Relaxed structures: In0.0625Al0.9375As/In0.125Al0.0625Ga0.8125As0.625P0.375 on Al0.625Ga0.375As(001)

Each layer is strained to the substrate's lattice, and an alloy is one quasirandom cell.

Bulk In0.0625Al0.9375As, strained in its (001) plane (In0.0625Al0.9375As), relaxed in r2SCAN+rVV10:
{"group": "P-4m2", "cell": {"a": 8.004, "c": 11.442}, "sites": [["Al", "1b", 0.5, 0.5, 0], ["Al", "1c", 0.5, 0.5, 0.5], ["Al", "1d", 0, 0, 0.5], ["Al", "2g", 0, 0.5, 0.4998], ["Al", "2g", 0, 0.5, 0.9999], ["Al", "8l", 0.2516, 0.2522, 0.2521], ["As", "4j", 0, 0.2501, 0.3751], ["As", "4j", 0, 0.2621, 0.8674], ["As", "4k", 0.2499, 0.5, 0.1249], ["As", "4k", 0.2514, 0.5, 0.623], ["In", "1a", 0, 0, 0]]}

Bulk In0.125Al0.0625Ga0.8125As0.625P0.375, strained in its (001) plane (1 Al, 10 As, 13 Ga, 2 In and 6 P atoms), relaxed in r2SCAN+rVV10:
32
Lattice="8.0045 0 0 0 8.0045 0 0 0 11.1932" pbc="T T T"
In 0.051 3.999 0.734
Ga 3.951 3.997 0.747
In 0 0.005 0.787
Ga 3.999 0.007 0.797
P 2.094 0.012 2.208
P 5.91 0.015 2.209
P 2.095 3.989 2.208
As 5.914 3.989 2.203
Ga 2.041 1.999 3.547
Ga 2.041 6.002 3.483
Ga 5.971 6.053 3.526
Ga 5.972 1.953 3.592
P 0.017 1.985 4.871
P 3.991 1.986 4.919
As 0.017 6.017 4.877
As 3.99 6.016 4.932
Ga 0.003 3.952 6.232
Ga 4 3.95 6.238
Al 0.052 0.048 6.276
Ga 3.951 0.05 6.286
P 2.015 0.018 7.641
As 5.988 0.015 7.638
As 2.017 3.987 7.647
As 5.988 3.986 7.644
Ga 2.038 1.95 9.021
Ga 5.96 6.007 9.041
Ga 2.038 6.058 8.996
Ga 5.96 1.997 9.065
As 0.01 1.983 10.343
As 0.011 6.022 10.337
As 3.985 1.987 10.525
As 3.984 6.019 10.521

A superlattice of the two layers (23 Al, 37 As, 19 Ga, 6 In and 11 P atoms), relaxed in r2SCAN:
96
Lattice="8.0045 0 0 0 8.0045 0 0 0 33.9541" pbc="T T T"
In 0.011 0.042 0.714
Al 0.001 3.951 0.69
Al 3.994 0.053 0.774
Al 4.003 3.951 0.764
As 5.924 0.013 2.247
As 1.983 3.982 2.155
As 6.023 3.982 2.154
As 2.084 0.013 2.265
Al 2.006 2.022 3.633
Al 5.999 2.017 3.626
Al 2.007 5.978 3.598
Al 5.998 5.981 3.593
As 4.004 2.014 5.044
As 8.003 2.002 5.035
As 4.004 5.989 5.02
As 8.003 5.999 5.009
Al -0.001 4.007 6.443
Al 4.003 4.007 6.444
Al 0 7.998 6.441
Al 4.003 7.999 6.441
As 2.008 4.005 7.848
As 5.997 4.005 7.848
As 1.999 8.001 7.865
As 6.006 8.001 7.865
Al 2.01 2.012 9.271
Al 5.995 2.013 9.269
Al 2.009 5.991 9.274
Al 5.995 5.991 9.273
As 4.004 2.001 10.701
As 8.003 2.094 10.657
As 8.003 5.91 10.657
As 4.004 6.003 10.701
Al 4.002 4.004 12.121
Al 4.006 8.002 12.118
Al 0 4.003 12.173
In 7.998 8.003 12.189
As 2.03 4.006 13.573
As 5.973 4.006 13.574
As 2.134 8 13.652
As 5.867 8 13.672
Al 2.063 2.013 15.012
Al 5.938 2.023 15.025
Al 2.062 5.991 15.028
Al 5.939 5.98 15.041
As 0.004 1.993 16.285
As 0.004 6.011 16.312
As 3.994 2.014 16.531
As 3.994 5.99 16.554
In 0.002 0.014 17.941
In 0.039 3.989 17.914
Ga 4 0.012 17.977
Ga 3.961 3.99 17.979
P 2.089 0.016 19.382
P 5.918 0.019 19.384
P 2.082 3.984 19.399
As 5.927 3.984 19.415
Ga 2.037 1.996 20.735
Ga 2.038 6.005 20.663
Ga 5.98 6.06 20.712
Ga 5.98 1.945 20.786
P 0.02 1.981 22.066
P 3.992 1.983 22.105
As 0.021 6.022 22.066
As 3.992 6.018 22.11
Ga 0.004 3.953 23.416
Ga 4 3.951 23.424
Al 0.053 0.047 23.465
Ga 3.951 0.048 23.471
P 2.013 0.017 24.825
As 5.991 0.014 24.823
As 2.015 3.989 24.834
As 5.99 3.987 24.832
Ga 2.032 1.946 26.205
Ga 5.965 6.01 26.229
Ga 2.033 6.062 26.182
Ga 5.966 1.994 26.251
As 0.012 1.981 27.543
As 0.012 6.028 27.536
As 3.983 1.977 27.697
As 3.982 6.03 27.696
In 0.058 4.002 29.125
Ga 3.945 3.997 29.084
Ga 3.998 0.009 29.18
In 8.003 0.006 29.192
As 5.887 3.995 30.544
P 2.103 0.014 30.609
P 5.899 0.019 30.609
P 2.124 3.992 30.574
Ga 2.062 2.017 31.933
Ga 2.069 5.993 31.871
Ga 5.939 6.032 31.899
Ga 5.946 1.987 31.959
P 0.007 2.089 33.182
As 0.008 5.915 33.189
P 3.997 1.999 33.357
As 3.995 6.009 33.378
